Relaxed surfaces of IrCo2Pt2 (I4/mmm)

Miller indices refer to the conventional cell with roughly a = 2.7 Å, c = 18.7 Å. A slab's termination, or an adsorbate's site, needn't be the most stable one. Unless it was free, the lattice is the bulk crystal's, which may come from another functional.

A (105) slab (16 Co, 8 Ir and 16 Pt atoms), relaxed in r2SCAN:
40
Lattice="2.697 0 0 0 22.8654 0 0 0 21.0167" pbc="T T F"
Pt 0 10.792 7.177
Pt 1.348 22.225 7.177
Pt 0 1.834 7.259
Ir 0 6.277 7.262
Co 1.348 8.483 7.298
Pt 1.348 13.267 7.259
Ir 1.348 17.71 7.262
Co 0 19.916 7.298
Co 1.348 4.033 7.412
Co 0 15.466 7.412
Co 1.348 6.983 9.323
Co 0 18.415 9.323
Co 1.348 2.543 9.415
Pt 0 9.223 9.35
Co 0 13.976 9.415
Pt 1.348 20.656 9.35
Pt 0 0.312 9.518
Ir 0 4.755 9.451
Pt 1.348 11.744 9.518
Ir 1.348 16.188 9.451
Pt 0 7.641 11.499
Pt 1.348 19.074 11.499
Ir 0 3.198 11.566
Co 1.348 5.409 11.601
Ir 1.348 14.63 11.566
Co 0 16.842 11.601
Co 1.348 0.97 11.694
Pt 1.348 10.162 11.666
Co 0 12.403 11.694
Pt 0 21.595 11.666
Co 1.348 3.919 13.605
Co 0 15.352 13.605
Co 0 10.902 13.719
Co 1.348 22.335 13.719
Ir 0 1.676 13.754
Pt 0 6.118 13.757
Pt 1.348 8.593 13.839
Ir 1.348 13.108 13.754
Pt 1.348 17.551 13.757
Pt 0 20.026 13.839

A (105) slab with O added as an adsorbate (32 Co, 16 Ir, 1 O and 32 Pt atoms, net moment 0.3 μB), relaxed in r2SCAN with the first 40 atoms held:
81
Lattice="5.3939 0 0 0 22.8654 0 0 0 21.0167" pbc="T T F"
Pt 0 10.792 5.927
Pt 2.697 10.792 5.927
Pt 1.348 22.225 5.927
Pt 4.045 22.225 5.927
Pt 0 1.834 6.009
Pt 2.697 1.834 6.009
Ir 0 6.277 6.012
Ir 2.697 6.277 6.012
Co 1.348 8.483 6.048
Co 4.045 8.483 6.048
Pt 1.348 13.267 6.009
Pt 4.045 13.267 6.009
Ir 1.348 17.71 6.012
Ir 4.045 17.71 6.012
Co 0 19.916 6.048
Co 2.697 19.916 6.048
Co 1.348 4.033 6.162
Co 4.045 4.033 6.162
Co 0 15.466 6.162
Co 2.697 15.466 6.162
Co 1.348 6.983 8.073
Co 4.045 6.983 8.073
Pt 0 9.223 8.1
Pt 2.697 9.223 8.1
Co 0 18.415 8.073
Co 2.697 18.415 8.073
Pt 1.348 20.656 8.1
Pt 4.045 20.656 8.1
Co 1.348 2.543 8.165
Co 4.045 2.543 8.165
Ir 0 4.755 8.201
Ir 2.697 4.755 8.201
Co 0 13.976 8.165
Co 2.697 13.976 8.165
Ir 1.348 16.188 8.201
Ir 4.045 16.188 8.201
Pt 0 0.312 8.268
Pt 2.697 0.312 8.268
Pt 1.348 11.744 8.268
Pt 4.045 11.744 8.268
Pt 0 7.638 10.243
Pt 2.697 7.638 10.243
Pt 1.348 19.055 10.243
Pt 4.045 19.056 10.244
Ir 2.705 3.194 10.325
Ir 5.386 3.194 10.325
Co 4.045 5.414 10.345
Ir 1.348 14.619 10.314
Ir 4.045 14.618 10.319
Co 4.045 0.977 10.42
Co 1.348 5.412 10.356
Pt 1.348 10.151 10.411
Pt 4.045 10.151 10.416
Co 2.698 12.384 10.446
Co 5.393 12.384 10.446
Co 2.699 16.83 10.355
Co 5.392 16.83 10.355
Pt 2.704 21.588 10.418
Pt 5.387 21.588 10.418
Co 1.348 0.959 10.457
Co 4.045 3.965 12.349
Co 1.348 3.923 12.356
Co 0.002 15.328 12.36
Co 2.695 15.328 12.36
Pt 0 6.137 12.511
Pt 2.697 6.137 12.511
Co 0.009 10.894 12.471
Co 2.688 10.894 12.471
Ir 1.348 13.092 12.504
Ir 4.045 13.09 12.508
Pt 1.348 17.523 12.511
Pt 4.045 17.521 12.518
Co 1.348 22.254 12.456
Ir 0.077 1.712 12.571
Ir 2.62 1.712 12.571
Pt 1.348 8.593 12.595
Pt 4.045 8.6 12.6
Pt 0.001 19.97 12.581
Pt 2.696 19.97 12.581
Co 4.045 22.231 12.592
O 4.045 0.906 13.692

A (105) slab with O added as an adsorbate (32 Co, 16 Ir, 1 O and 32 Pt atoms, net moment 0.4 μB), relaxed in r2SCAN with the first 40 atoms held:
81
Lattice="5.3939 0 0 0 22.8654 0 0 0 21.0167" pbc="T T F"
Pt 0 10.792 5.927
Pt 2.697 10.792 5.927
Pt 1.348 22.225 5.927
Pt 4.045 22.225 5.927
Pt 0 1.834 6.009
Pt 2.697 1.834 6.009
Ir 0 6.277 6.012
Ir 2.697 6.277 6.012
Co 1.348 8.483 6.048
Co 4.045 8.483 6.048
Pt 1.348 13.267 6.009
Pt 4.045 13.267 6.009
Ir 1.348 17.71 6.012
Ir 4.045 17.71 6.012
Co 0 19.916 6.048
Co 2.697 19.916 6.048
Co 1.348 4.033 6.162
Co 4.045 4.033 6.162
Co 0 15.466 6.162
Co 2.697 15.466 6.162
Co 1.348 6.983 8.073
Co 4.045 6.983 8.073
Pt 0 9.223 8.1
Pt 2.697 9.223 8.1
Co 0 18.415 8.073
Co 2.697 18.415 8.073
Pt 1.348 20.656 8.1
Pt 4.045 20.656 8.1
Co 1.348 2.543 8.165
Co 4.045 2.543 8.165
Ir 0 4.755 8.201
Ir 2.697 4.755 8.201
Co 0 13.976 8.165
Co 2.697 13.976 8.165
Ir 1.348 16.188 8.201
Ir 4.045 16.188 8.201
Pt 0 0.312 8.268
Pt 2.697 0.312 8.268
Pt 1.348 11.744 8.268
Pt 4.045 11.744 8.268
Pt 2.699 7.632 10.239
Pt 5.392 7.632 10.239
Pt 1.348 19.075 10.246
Pt 4.045 19.08 10.247
Ir 0.004 3.188 10.311
Ir 2.693 3.188 10.311
Co 1.348 5.399 10.349
Co 4.045 5.396 10.349
Ir 1.348 14.644 10.32
Ir 4.045 14.666 10.308
Co 1.348 0.954 10.442
Co 4.045 0.958 10.447
Co 0.046 12.432 10.414
Co 2.651 12.432 10.414
Co 0.004 16.864 10.352
Co 2.693 16.864 10.352
Pt 0 21.588 10.415
Pt 2.697 21.588 10.415
Pt 1.348 10.166 10.451
Pt 4.045 10.189 10.456
Co 1.348 3.885 12.377
Co 4.045 3.879 12.357
Ir 4.045 13.13 12.423
Co 0.002 15.348 12.364
Co 2.695 15.348 12.364
Ir 0.009 1.662 12.505
Ir 2.688 1.662 12.505
Pt 0.001 6.072 12.509
Pt 2.696 6.072 12.509
Pt 1.348 8.474 12.546
Pt 1.348 17.567 12.517
Pt 4.045 17.556 12.512
Co 1.348 22.322 12.471
Co 4.045 22.327 12.476
Pt 4.045 8.538 12.575
Co 2.759 10.837 12.605
Co 5.332 10.837 12.605
Ir 1.348 13.244 12.643
Pt 2.698 20.026 12.596
Pt 5.393 20.026 12.596
O 1.348 11.527 13.632
